Relaxed structures: AlP

The amount of Ir in AlP was varied, by putting it in place of one Al atom in cells of 72, 48 and 32 atoms. In each cell the atoms and the lattice relaxed.

Ir substituting for Al in AlP (P63/mmc), 2.78% Ir, relaxed in r2SCAN:
{"group": "P-3m1", "cell": {"a": 10.802, "c": 11.363}, "sites": [["Al", "1b", 0, 0, 0.5], ["Al", "2c", 0, 0, 0.2448], ["Al", "2d", "1/3", "2/3", 0.2508], ["Al", "2d", "1/3", "2/3", 0.4991], ["Al", "2d", "1/3", "2/3", 0.748], ["Al", "2d", "1/3", "2/3", 0.9992], ["Al", "6g", 0, 0.3369, 0], ["Al", "6h", 0, 0.3334, 0.5], ["Al", "12j", 0.0014, 0.3326, 0.751], ["Ir", "1a", 0, 0, 0], ["P", "6i", 0.11, 0.2199, 0.6273], ["P", "6i", 0.1112, 0.5556, 0.6228], ["P", "6i", 0.1115, 0.223, 0.1155], ["P", "6i", 0.1116, 0.5558, 0.1261], ["P", "6i", 0.2208, 0.4415, 0.3728], ["P", "6i", 0.2234, 0.4467, 0.873]]}

Ir substituting for Al in AlP (P63/mmc), 2.78% Ir, relaxed in PBEsol:
{"group": "P-3m1", "cell": {"a": 10.747, "c": 11.397}, "sites": [["Al", "1b", 0, 0, 0.5], ["Al", "2c", 0, 0, 0.2444], ["Al", "2d", "1/3", "2/3", 0.2516], ["Al", "2d", "1/3", "2/3", 0.4996], ["Al", "2d", "1/3", "2/3", 0.748], ["Al", "2d", "1/3", "2/3", 0.9999], ["Al", "6g", 0, 0.3379, 0], ["Al", "6h", 0, 0.3334, 0.5], ["Al", "12j", 0.0011, 0.332, 0.7511], ["Ir", "1a", 0, 0, 0], ["P", "6i", 0.1098, 0.2196, 0.6275], ["P", "6i", 0.1109, 0.5555, 0.6232], ["P", "6i", 0.1115, 0.2229, 0.1144], ["P", "6i", 0.1119, 0.5559, 0.1269], ["P", "6i", 0.2206, 0.4412, 0.3732], ["P", "6i", 0.2234, 0.4469, 0.8733]]}

Ir substituting for Al in AlP (P63/mmc), 2.78% Ir, relaxed in r2SCAN+SOC:
{"group": "P-3m1", "cell": {"a": 10.801, "c": 11.364}, "sites": [["Al", "1b", 0, 0, 0.5], ["Al", "2c", 0, 0, 0.245], ["Al", "2d", "1/3", "2/3", 0.2507], ["Al", "2d", "1/3", "2/3", 0.499], ["Al", "2d", "1/3", "2/3", 0.748], ["Al", "2d", "1/3", "2/3", 0.9992], ["Al", "6g", 0, 0.3369, 0], ["Al", "6h", 0, 0.3333, 0.5], ["Al", "12j", 0.0014, 0.3327, 0.7509], ["Ir", "1a", 0, 0, 0], ["P", "6i", 0.11, 0.2199, 0.6273], ["P", "6i", 0.1112, 0.5556, 0.6228], ["P", "6i", 0.1115, 0.223, 0.1157], ["P", "6i", 0.1116, 0.5558, 0.1261], ["P", "6i", 0.2208, 0.4415, 0.3729], ["P", "6i", 0.2233, 0.4467, 0.873]]}

Ir substituting for Al in AlP (P63/mmc), 2.78% Ir, relaxed in HISS:
{"group": "P-3m1", "cell": {"a": 10.729, "c": 11.312}, "sites": [["Al", "1b", 0, 0, 0.5], ["Al", "2c", 0, 0, 0.2449], ["Al", "2d", "1/3", "2/3", 0.2508], ["Al", "2d", "1/3", "2/3", 0.4993], ["Al", "2d", "1/3", "2/3", 0.7479], ["Al", "2d", "1/3", "2/3", 0.9992], ["Al", "6g", 0, 0.3369, 0], ["Al", "6h", 0, 0.3336, 0.5], ["Al", "12j", 0.001, 0.3321, 0.7511], ["Ir", "1a", 0, 0, 0], ["P", "6i", 0.11, 0.2199, 0.6275], ["P", "6i", 0.1108, 0.5554, 0.6228], ["P", "6i", 0.1114, 0.5557, 0.1262], ["P", "6i", 0.1119, 0.2238, 0.1148], ["P", "6i", 0.2207, 0.4414, 0.3731], ["P", "6i", 0.2235, 0.447, 0.8724]]}

Ir substituting for Al in AlP (P63/mmc), 2.78% Ir, relaxed in HSE06:
{"group": "P-3m1", "cell": {"a": 10.766, "c": 11.365}, "sites": [["Al", "1b", 0, 0, 0.5], ["Al", "2c", 0, 0, 0.2446], ["Al", "2d", "1/3", "2/3", 0.2511], ["Al", "2d", "1/3", "2/3", 0.4993], ["Al", "2d", "1/3", "2/3", 0.748], ["Al", "2d", "1/3", "2/3", 0.9994], ["Al", "6g", 0, 0.3372, 0], ["Al", "6h", 0, 0.3335, 0.5], ["Al", "12j", 0.0012, 0.3322, 0.7511], ["Ir", "1a", 0, 0, 0], ["P", "6i", 0.1099, 0.2197, 0.6275], ["P", "6i", 0.111, 0.5555, 0.6228], ["P", "6i", 0.1116, 0.2232, 0.1146], ["P", "6i", 0.1116, 0.5558, 0.1264], ["P", "6i", 0.2207, 0.4413, 0.3729], ["P", "6i", 0.2235, 0.4469, 0.8728]]}

Ir substituting for Al in AlP (P63/mmc), 4.17% Ir, relaxed in r2SCAN:
{"group": "R-3", "cell": {"a": 12.487, "c": 16.983}, "sites": [["Al", "3b", 0, 0, 0.5], ["Al", "6c", 0, 0, 0.1618], ["Al", "6c", 0, 0, 0.3318], ["Al", "9d", 0, 0.5, 0.5], ["Al", "9e", 0, 0.5, 0], ["Al", "18f", 0.0011, 0.5007, 0.8316], ["Al", "18f", 0.0057, 0.5019, 0.334], ["Ir", "3a", 0, 0, 0], ["P", "18f", 0.0003, 0.664, 0.9141], ["P", "18f", 0.0004, 0.1654, 0.2469], ["P", "18f", 0.0005, 0.1687, 0.9242], ["P", "18f", 0.0016, 0.8353, 0.4158]]}

Ir substituting for Al in AlP (P63/mmc), 4.17% Ir, relaxed in PBEsol:
{"group": "R-3", "cell": {"a": 12.433, "c": 17.008}, "sites": [["Al", "3b", 0, 0, 0.5], ["Al", "6c", 0, 0, 0.1612], ["Al", "6c", 0, 0, 0.3317], ["Al", "9d", 0, 0.5, 0.5], ["Al", "9e", 0, 0.5, 0], ["Al", "18f", 0.0015, 0.5015, 0.8312], ["Al", "18f", 0.007, 0.5025, 0.334], ["Ir", "3a", 0, 0, 0], ["P", "18f", 0.0001, 0.664, 0.9142], ["P", "18f", 0.0007, 0.169, 0.9252], ["P", "18f", 0.0008, 0.1652, 0.2465], ["P", "18f", 0.0024, 0.8357, 0.4161]]}

Ir substituting for Al in AlP (P63/mmc), 4.17% Ir, relaxed in r2SCAN+SOC:
{"group": "R-3", "cell": {"a": 12.487, "c": 16.986}, "sites": [["Al", "3b", 0, 0, 0.5], ["Al", "6c", 0, 0, 0.1618], ["Al", "6c", 0, 0, 0.3318], ["Al", "9d", 0, 0.5, 0.5], ["Al", "9e", 0, 0.5, 0], ["Al", "18f", 0.001, 0.5006, 0.8316], ["Al", "18f", 0.0057, 0.5019, 0.334], ["Ir", "3a", 0, 0, 0], ["P", "18f", 0.0003, 0.664, 0.9142], ["P", "18f", 0.0004, 0.1654, 0.2469], ["P", "18f", 0.0004, 0.1687, 0.9242], ["P", "18f", 0.0016, 0.8353, 0.4158]]}

Ir substituting for Al in AlP (P63/mmc), 4.17% Ir, relaxed in HISS:
{"group": "R-3", "cell": {"a": 12.398, "c": 16.927}, "sites": [["Al", "3b", 0, 0, 0.5], ["Al", "6c", 0, 0, 0.1615], ["Al", "6c", 0, 0, 0.3316], ["Al", "9d", 0, 0.5, 0.5], ["Al", "9e", 0, 0.5, 0], ["Al", "18f", 0.0014, 0.5014, 0.8312], ["Al", "18f", 0.0061, 0.502, 0.3341], ["Ir", "3a", 0, 0, 0], ["P", "18f", 0.0001, 0.3367, 0.0862], ["P", "18f", 0.0006, 0.1652, 0.2462], ["P", "18f", 0.0007, 0.1693, 0.925], ["P", "18f", 0.0019, 0.8356, 0.4155]]}

Ir substituting for Al in AlP (P63/mmc), 4.17% Ir, relaxed in HSE06:
{"group": "R-3", "cell": {"a": 12.446, "c": 16.991}, "sites": [["Al", "3b", 0, 0, 0.5], ["Al", "6c", 0, 0, 0.1614], ["Al", "6c", 0, 0, 0.3317], ["Al", "9d", 0, 0.5, 0.5], ["Al", "9e", 0, 0.5, 0], ["Al", "18f", 0.0014, 0.5012, 0.8313], ["Al", "18f", 0.0063, 0.5021, 0.3341], ["Ir", "3a", 0, 0, 0], ["P", "18f", 0.0002, 0.6637, 0.914], ["P", "18f", 0.0005, 0.1652, 0.2464], ["P", "18f", 0.0006, 0.1689, 0.925], ["P", "18f", 0.0019, 0.8355, 0.4158]]}

Ir substituting for Al in AlP (P63/mmc), 6.25% Ir, relaxed in r2SCAN:
{"group": "C2/m", "cell": {"a": 11.285, "b": 14.43, "c": 8.402, "beta": 132.01}, "sites": [["Al", "2b", 0, 0.5, 0], ["Al", "4e", 0.25, 0.25, 0], ["Al", "4g", 0, 0.2533, 0], ["Al", "4h", 0, 0.1234, 0.5], ["Al", "4h", 0, 0.3762, 0.5], ["Al", "4i", 0.2448, 0, 0.0054], ["Al", "8j", 0.2452, 0.3733, 0.4908], ["Ir", "2a", 0, 0, 0], ["P", "4i", 0.0329, 0.5, 0.3257], ["P", "4i", 0.0555, 0, 0.3395], ["P", "8j", 0.0383, 0.2516, 0.3328], ["P", "8j", 0.1984, 0.1266, 0.1695], ["P", "8j", 0.2114, 0.377, 0.1633]]}

Ir substituting for Al in AlP (P63/mmc), 6.25% Ir, relaxed in PBEsol:
{"group": "C2/m", "cell": {"a": 11.293, "b": 14.363, "c": 8.39, "beta": 132.12}, "sites": [["Al", "2b", 0, 0.5, 0], ["Al", "4e", 0.25, 0.25, 0], ["Al", "4g", 0, 0.2544, 0], ["Al", "4h", 0, 0.1223, 0.5], ["Al", "4h", 0, 0.3764, 0.5], ["Al", "4i", 0.2445, 0, 0.0066], ["Al", "8j", 0.2443, 0.3728, 0.4887], ["Ir", "2a", 0, 0, 0], ["P", "4i", 0.0334, 0.5, 0.3259], ["P", "4i", 0.0567, 0, 0.3389], ["P", "8j", 0.0382, 0.2512, 0.3331], ["P", "8j", 0.1973, 0.1267, 0.1698], ["P", "8j", 0.2117, 0.3775, 0.1623]]}

Ir substituting for Al in AlP (P63/mmc), 6.25% Ir, relaxed in r2SCAN+SOC:
{"group": "C2/m", "cell": {"a": 11.285, "b": 14.429, "c": 8.404, "beta": 132.04}, "sites": [["Al", "2b", 0, 0.5, 0], ["Al", "4e", 0.25, 0.25, 0], ["Al", "4g", 0, 0.2532, 0], ["Al", "4h", 0, 0.1234, 0.5], ["Al", "4h", 0, 0.3763, 0.5], ["Al", "4i", 0.2451, 0, 0.0054], ["Al", "8j", 0.2454, 0.3733, 0.4911], ["Ir", "2a", 0, 0, 0], ["P", "4i", 0.0333, 0.5, 0.326], ["P", "4i", 0.055, 0, 0.3392], ["P", "8j", 0.0383, 0.2517, 0.3329], ["P", "8j", 0.1985, 0.1265, 0.1694], ["P", "8j", 0.2114, 0.377, 0.1634]]}

Ir substituting for Al in AlP (P63/mmc), 6.25% Ir, relaxed in HISS:
{"group": "C2/m", "cell": {"a": 11.244, "b": 14.332, "c": 8.345, "beta": 132.05}, "sites": [["Al", "2b", 0, 0.5, 0], ["Al", "4e", 0.25, 0.25, 0], ["Al", "4g", 0, 0.2532, 0], ["Al", "4h", 0, 0.1225, 0.5], ["Al", "4h", 0, 0.3758, 0.5], ["Al", "4i", 0.2449, 0, 0.0065], ["Al", "8j", 0.245, 0.3731, 0.4903], ["Ir", "2a", 0, 0, 0], ["P", "4i", 0.0317, 0.5, 0.3248], ["P", "4i", 0.0571, 0, 0.3405], ["P", "8j", 0.0379, 0.2517, 0.3328], ["P", "8j", 0.1976, 0.1269, 0.1702], ["P", "8j", 0.2119, 0.3773, 0.1631]]}

Ir substituting for Al in AlP (P63/mmc), 6.25% Ir, relaxed in HSE06:
{"group": "C2/m", "cell": {"a": 11.291, "b": 14.382, "c": 8.383, "beta": 132.11}, "sites": [["Al", "2b", 0, 0.5, 0], ["Al", "4e", 0.25, 0.25, 0], ["Al", "4g", 0, 0.2535, 0], ["Al", "4h", 0, 0.1225, 0.5], ["Al", "4h", 0, 0.376, 0.5], ["Al", "4i", 0.2447, 0, 0.0065], ["Al", "8j", 0.2448, 0.373, 0.4899], ["Ir", "2a", 0, 0, 0], ["P", "4i", 0.0321, 0.5, 0.325], ["P", "4i", 0.0571, 0, 0.3401], ["P", "8j", 0.0379, 0.2516, 0.3328], ["P", "8j", 0.1975, 0.1268, 0.1699], ["P", "8j", 0.2119, 0.3773, 0.1629]]}
